Relaxed structures from a DFT study of a vacancy of O next to interstitial H in ZrSiO4 (I41/amd)

They can include metastable forms, forms that only their symmetry keeps from distorting, and reference structures, such as a clean host or a free molecule. Many lattices were held, and may come from another functional. Learned potentials proposed many of the starting structures, and made any amorphous part.

A supercell with the defect (1 H, 63 O, 16 Si and 16 Zr atoms, charge -1), relaxed in HSE06:
96
Lattice="6.6228 6.6228 5.988 -6.6228 -6.6228 5.988 6.6228 -6.6228 -5.988" pbc="T T T"
O 6.614 -6.194 -4.807
Si 6.625 -4.969 -3.737
O 5.406 -4.959 -2.668
O 7.845 -4.98 -2.668
Zr 3.313 -4.959 -2.251
O 3.296 -9.492 -1.829
O 3.332 -7.062 -1.83
O 3.295 -2.861 -1.822
O 9.932 -2.894 -1.821
O 6.636 -2.864 -1.203
Si 3.316 -8.277 -0.75
Si 9.936 -1.663 -0.757
Zr 6.625 -4.945 -0.722
Si 3.31 -1.646 -0.747
O 4.517 -4.922 -0.356
O 2.094 -5.011 -0.332
O 2.099 -8.263 0.323
O 4.527 -8.29 0.333
O 2.111 -1.665 0.347
O 8.734 -1.651 0.334
O 11.162 -1.659 0.313
O 4.537 -1.642 0.311
Zr -0.003 -8.297 0.738
Si 3.318 -4.955 0.734
Zr 6.633 -1.646 0.725
Zr 0.021 -1.688 0.763
O 6.681 -3.709 1.097
O 0.02 -10.373 1.184
O 0.001 -6.196 1.168
O 6.516 -6.132 1.19
O 0.011 -3.771 1.171
O 6.622 0.453 1.162
O 3.406 -6.179 1.808
O 3.253 -3.722 1.774
O 3.313 0.441 1.812
O 9.964 0.458 1.811
Zr 3.322 -1.668 2.242
Zr 9.936 -1.64 2.238
Si 6.619 1.667 2.237
Zr 3.311 -8.286 2.254
Si 0.021 -4.984 2.264
Si 6.323 -4.845 2.28
O 1.215 -8.275 2.645
O 5.42 -1.659 2.644
O -1.223 -8.267 2.663
O -1.216 -1.66 2.671
O 1.217 -1.644 2.678
O 7.851 -1.648 2.674
O -1.231 -4.967 3.308
O 1.234 -4.989 3.331
O 7.633 -4.965 3.341
O 5.403 1.642 3.322
O 7.837 1.642 3.316
Si 0.004 -8.264 3.726
Zr -3.362 -4.96 3.732
Zr 3.599 -4.988 3.664
Si 6.624 -1.679 3.736
Zr 3.309 1.641 3.735
Si -0.001 -1.644 3.752
H 5.277 -5.88 3.917
O 3.26 -7.094 4.146
O 3.371 -2.87 4.139
O -3.331 -7.056 4.16
O 3.318 -0.444 4.159
O 0.002 -7.06 4.811
O -0.006 -2.853 4.828
O 6.599 -2.882 4.827
O 6.613 -0.458 4.812
O -0.005 -0.424 4.827
O 6.631 3.698 4.81
Zr 0.047 -4.952 5.215
Zr 6.599 -5.036 5.244
Si 3.32 -1.669 5.228
Zr 6.618 1.626 5.248
O -4.526 -4.974 5.643
O -2.098 -4.96 5.636
O 2.098 1.637 5.647
O 2.079 -4.942 5.696
O 4.543 -4.837 5.701
O 4.522 1.648 5.678
O 2.095 -1.656 6.3
O 4.519 -1.645 6.326
Si -3.302 -4.968 6.718
Si 3.295 -4.928 6.736
Si 3.292 1.658 6.739
Zr -0.006 -1.605 6.752
O -0.017 -3.723 7.173
O -3.313 -3.753 7.803
O 3.293 -3.734 7.841
O 3.268 0.452 7.826
O 3.277 2.875 7.817
Zr 3.307 -1.648 8.232
O 1.216 -1.657 8.644
O -1.214 -1.649 8.694
Si 0.024 -1.689 9.746
O 0.129 -0.534 10.88

A supercell with the defect (1 H, 63 O, 16 Si and 16 Zr atoms, charge -1), relaxed in PBEsol:
96
Lattice="6.6228 6.6228 5.988 -6.6228 -6.6228 5.988 6.6228 -6.6228 -5.988" pbc="T T T"
O 6.608 -6.2 -4.816
Si 6.623 -4.969 -3.739
O 5.399 -4.958 -2.66
O 7.849 -4.982 -2.661
Zr 3.314 -4.96 -2.25
O 3.292 -9.496 -1.835
O 3.336 -7.055 -1.837
O 3.291 -2.868 -1.829
O 9.931 -2.899 -1.827
O 6.637 -2.871 -1.194
Si 9.933 -1.665 -0.754
Si 3.316 -8.275 -0.749
Zr 6.625 -4.947 -0.72
Si 3.308 -1.648 -0.746
O 4.524 -4.915 -0.36
O 2.092 -5.017 -0.334
O 2.095 -8.253 0.334
O 4.532 -8.293 0.341
O 8.727 -1.655 0.345
O 11.167 -1.658 0.32
O 4.541 -1.646 0.319
O 2.105 -1.668 0.357
Zr -0.003 -8.296 0.74
Si 3.323 -4.954 0.74
Zr 6.632 -1.651 0.73
Zr 0.019 -1.684 0.765
O 6.693 -3.708 1.096
O 0.015 -10.367 1.176
O 0 -6.201 1.165
O 6.501 -6.136 1.199
O 0.015 -3.765 1.169
O 6.626 0.45 1.154
O 3.419 -6.182 1.823
O 3.245 -3.718 1.792
O 3.311 0.436 1.82
O 9.965 0.451 1.813
Zr 3.32 -1.663 2.245
Zr 9.935 -1.643 2.239
Si 6.62 1.67 2.238
Zr 3.31 -8.285 2.255
Si 0.025 -4.984 2.267
Si 6.31 -4.838 2.298
O 1.22 -8.274 2.64
O 5.414 -1.664 2.638
O -1.23 -8.267 2.659
O -1.223 -1.66 2.667
O 1.222 -1.637 2.674
O 7.856 -1.642 2.668
O -1.231 -4.965 3.323
O 1.251 -4.993 3.339
O 7.656 -4.973 3.339
O 5.399 1.644 3.328
O 7.845 1.645 3.325
Si 0.003 -8.264 3.729
Zr -3.374 -4.962 3.731
Zr 3.55 -4.989 3.681
Si 6.624 -1.679 3.739
Zr 3.309 1.643 3.736
Si -0.002 -1.642 3.755
H 5.283 -5.895 3.875
O 3.246 -7.088 4.144
O 3.363 -2.875 4.134
O -3.333 -7.051 4.154
O 3.321 -0.438 4.153
O 0 -7.054 4.821
O -0.004 -2.857 4.837
O 6.61 -2.884 4.84
O -0.008 -0.416 4.839
O 6.608 -0.45 4.819
O 6.63 3.693 4.82
Zr 0.033 -4.951 5.22
Zr 6.594 -5.035 5.226
Si 3.318 -1.668 5.23
Zr 6.621 1.628 5.249
O -4.538 -4.973 5.637
O -2.097 -4.96 5.629
O 2.093 1.632 5.641
O 2.087 -4.942 5.666
O 4.547 -4.843 5.679
O 4.53 1.65 5.67
O 2.088 -1.651 6.31
O 4.523 -1.646 6.334
Si -3.309 -4.967 6.719
Si 3.298 -4.931 6.731
Si 3.295 1.657 6.739
Zr -0.008 -1.598 6.756
O -0.014 -3.717 7.162
O -3.318 -3.746 7.811
O 3.293 -3.731 7.841
O 3.274 0.445 7.833
O 3.28 2.88 7.824
Zr 3.307 -1.649 8.233
O 1.22 -1.659 8.637
O -1.223 -1.656 8.69
Si 0.023 -1.69 9.747
O 0.138 -0.529 10.887

A supercell with the defect (1 H, 63 O, 16 Si and 16 Zr atoms, charge -1), relaxed in RPBE:
96
Lattice="6.6228 6.6228 5.988 -6.6228 -6.6228 5.988 6.6228 -6.6228 -5.988" pbc="T T T"
O 6.609 -6.206 -4.804
Si 6.626 -4.971 -3.736
O 5.397 -4.956 -2.668
O 7.854 -4.986 -2.667
Zr 3.314 -4.958 -2.254
O 3.29 -9.5 -1.827
O 3.34 -7.051 -1.828
O 3.285 -2.87 -1.821
O 9.926 -2.899 -1.816
O 6.642 -2.877 -1.202
Si 3.315 -8.276 -0.75
Si 9.935 -1.657 -0.756
Zr 6.623 -4.947 -0.714
Si 3.308 -1.646 -0.747
O 4.524 -4.908 -0.356
O 2.085 -5.023 -0.328
O 2.088 -8.254 0.321
O 4.534 -8.298 0.333
O 2.103 -1.666 0.349
O 11.173 -1.656 0.308
O 4.546 -1.646 0.307
O 8.725 -1.647 0.335
Zr -0.005 -8.299 0.74
Si 3.319 -4.954 0.734
Zr 6.632 -1.65 0.729
Zr 0.02 -1.69 0.767
O 6.685 -3.705 1.113
O 0.023 -10.365 1.187
O 0 -6.208 1.174
O 6.488 -6.141 1.214
O 0.017 -3.764 1.177
O 6.621 0.444 1.163
O 3.421 -6.188 1.805
O 3.242 -3.713 1.776
O 3.314 0.432 1.81
O 9.973 0.447 1.803
Zr 3.32 -1.663 2.243
Zr 9.936 -1.639 2.238
Si 6.618 1.668 2.237
Zr 3.309 -8.286 2.255
Si 0.03 -4.986 2.269
Si 6.288 -4.839 2.305
O 1.223 -8.274 2.649
O 5.41 -1.663 2.646
O -1.234 -8.272 2.669
O -1.226 -1.664 2.675
O 1.227 -1.638 2.686
O 7.86 -1.642 2.678
O -1.236 -4.965 3.31
O 1.261 -4.992 3.329
O 7.644 -4.967 3.333
O 5.394 1.642 3.321
O 7.849 1.639 3.312
Si 0.003 -8.266 3.729
Zr -3.372 -4.959 3.729
Zr 3.597 -4.985 3.659
Si 6.623 -1.682 3.738
Zr 3.308 1.643 3.737
Si -0.002 -1.642 3.756
H 5.306 -5.881 3.878
O 3.252 -7.075 4.15
O 3.368 -2.883 4.142
O -3.333 -7.045 4.163
O 3.321 -0.436 4.161
O -0.001 -7.052 4.811
O -0.004 -2.862 4.828
O 6.599 -2.895 4.826
O 6.606 -0.45 4.811
O -0.012 -0.412 4.831
O 6.634 3.686 4.81
Zr 0.043 -4.952 5.216
Zr 6.602 -5.039 5.235
Si 3.317 -1.67 5.229
Zr 6.619 1.623 5.25
O -4.537 -4.971 5.646
O -2.089 -4.958 5.636
O 2.077 -4.941 5.687
O 4.555 -4.84 5.687
O 2.086 1.629 5.653
O 4.532 1.651 5.681
O 2.082 -1.653 6.298
O 4.525 -1.644 6.326
Si -3.302 -4.966 6.718
Si 3.3 -4.931 6.728
Si 3.292 1.659 6.74
Zr -0.009 -1.599 6.757
O -0.018 -3.711 7.174
O -3.317 -3.743 7.803
O 3.297 -3.726 7.831
O 3.266 0.442 7.826
O 3.276 2.886 7.815
Zr 3.306 -1.648 8.232
O 1.222 -1.656 8.644
O -1.229 -1.657 8.703
Si 0.023 -1.692 9.748
O 0.142 -0.527 10.88

A supercell with the defect (1 H, 63 O, 16 Si and 16 Zr atoms, charge -1), relaxed in r2SCAN:
96
Lattice="6.6228 6.6228 5.988 -6.6228 -6.6228 5.988 6.6228 -6.6228 -5.988" pbc="T T T"
O 6.61 -6.198 -4.804
Si 6.625 -4.969 -3.737
O 5.401 -4.957 -2.671
O 7.848 -4.984 -2.67
Zr 3.312 -4.959 -2.251
O 3.296 -9.495 -1.825
O 3.335 -7.057 -1.827
O 3.292 -2.866 -1.817
O 9.929 -2.898 -1.817
O 6.637 -2.869 -1.205
Si 9.932 -1.663 -0.757
Si 3.317 -8.275 -0.75
Zr 6.624 -4.947 -0.722
Si 3.31 -1.646 -0.745
O 4.52 -4.918 -0.351
O 2.089 -5.015 -0.329
O 2.096 -8.257 0.32
O 4.531 -8.291 0.331
O 2.109 -1.666 0.347
O 8.729 -1.655 0.334
O 11.166 -1.655 0.306
O 4.541 -1.644 0.308
Zr -0.003 -8.297 0.739
Si 3.315 -4.955 0.735
Zr 6.632 -1.648 0.729
Zr 0.021 -1.686 0.764
O 6.689 -3.709 1.106
O 0.021 -10.369 1.188
O 0 -6.199 1.173
O 6.508 -6.136 1.204
O 0.014 -3.765 1.176
O 6.625 0.45 1.163
O 3.41 -6.181 1.806
O 3.249 -3.719 1.774
O 3.313 0.437 1.81
O 9.965 0.452 1.805
Zr 3.32 -1.665 2.245
Zr 9.936 -1.642 2.238
Si 6.619 1.668 2.237
Zr 3.309 -8.285 2.254
Si 0.025 -4.982 2.265
Si 6.326 -4.843 2.291
O 1.217 -8.277 2.648
O 5.417 -1.659 2.649
O -1.228 -8.268 2.668
O -1.221 -1.66 2.675
O 1.22 -1.639 2.684
O 7.855 -1.646 2.679
O -1.231 -4.965 3.308
O 1.246 -4.989 3.327
O 7.652 -4.969 3.334
O 5.4 1.642 3.318
O 7.842 1.642 3.312
Si 0.003 -8.265 3.728
Zr -3.365 -4.961 3.732
Zr 3.581 -4.989 3.67
Si 6.624 -1.679 3.739
Zr 3.309 1.642 3.736
Si -0.002 -1.643 3.754
H 5.276 -5.886 3.901
O 3.243 -7.09 4.15
O 3.365 -2.873 4.142
O -3.331 -7.052 4.164
O 3.32 -0.439 4.163
O 0.002 -7.056 4.809
O -0.005 -2.856 4.826
O 6.606 -2.885 4.827
O 6.611 -0.453 4.81
O -0.008 -0.419 4.827
O 6.631 3.692 4.807
Zr 0.042 -4.952 5.215
Zr 6.597 -5.037 5.235
Si 3.318 -1.669 5.229
Zr 6.618 1.627 5.247
O -4.532 -4.974 5.647
O -2.094 -4.96 5.64
O 2.083 -4.943 5.687
O 4.547 -4.832 5.699
O 2.092 1.633 5.651
O 4.525 1.649 5.681
O 2.089 -1.654 6.297
O 4.522 -1.647 6.323
Si -3.304 -4.967 6.718
Si 3.297 -4.93 6.734
Si 3.291 1.657 6.74
Zr -0.007 -1.603 6.754
O -0.016 -3.719 7.174
O -3.315 -3.748 7.8
O 3.29 -3.732 7.835
O 3.27 0.446 7.823
O 3.278 2.878 7.813
Zr 3.308 -1.649 8.232
O 1.219 -1.66 8.645
O -1.22 -1.652 8.701
Si 0.025 -1.691 9.746
O 0.144 -0.533 10.877
